Tetragonal PbCd4Se5 from first principles

This crystal was derived from MgCd4Se5 (I-4; itself a constructed crystal) by replacing Mg by Pb.

Method
PBEsol: plane-wave DFT (VASP), gave the structure
G0W0@PBE: many-body GW (VASP), at the PBEsol geometry

Computing times, on virtual CPUs of a shared Intel Xeon server
Method | k-points | One run
PBEsol (VASP) | 5×5×5 | 3.1 min on 1 CPU
r2SCAN-L (VASP) | 5×5×5 | 3 min on 4 CPUs
r2SCAN (VASP) | 5×5×5 | 3.4 min on 2 CPUs
TPSSh (VASP) | 3×3×3 | 2.1 min on 16 CPUs
HSE06 (VASP) | 3×3×3 | 2.3 min on 16 CPUs
G0W0@PBE (VASP) | 3×3×3 | 47 min on 16 CPUs
One run is the wall time to compute the 10-atom cell from scratch, at fixed geometry with those k-points, plus any analysis of its bands, orbitals and charges, which differs between methods.

The G0W0@PBE k-mesh misses a band edge, which was reached by a step of 0.12 eV along the PBEsol bands. Spin-orbit coupling is left out of the properties listed below, though the crystal holds Pb.

Structure
The crystal is tetragonal (I-4). Its primitive cell in JSON:
{"lattice_angstrom": [[-4.9079, 4.9079, 3.1261], [4.9079, -4.9079, 3.1261], [4.9079, 4.9079, -3.1261]], "species": ["Pb", "Se", "Se", "Se", "Se", "Se", "Cd", "Cd", "Cd", "Cd"], "fractional": [[0.0, 0.0, 0.0], [0.75, 0.25, 0.5], [0.3846, 0.0614, 0.8954], [0.5108, 0.6154, 0.6768], [0.166, 0.4892, 0.1046], [0.9386, 0.834, 0.3232], [0.5987, 0.8057, 0.4063], [0.8076, 0.4013, 0.207], [0.3994, 0.1924, 0.5937], [0.1943, 0.6006, 0.793]]}

Stability
At 0 K, PBEsol finds no imaginary vibration at the zone centre, though the machine-learned potential PET-OMAD-S finds a vibration that is very soft or unstable.

Properties
Band gap (eV): PBEsol gives 1.45, G0W0@PBE gives 2.21
Formation energy (eV/atom): PBEsol gives −0.488
Volume per atom (Å³): PBEsol gives 30.12
Mean static permittivity: PBEsol gives 11.4

In PBEsol the gap is indirect; the valence edge is mainly Se p; the conduction edge is mainly Se p and Cd s. r2SCAN-L in the program VASP disagrees on the formation energy, giving −0.644 eV/atom.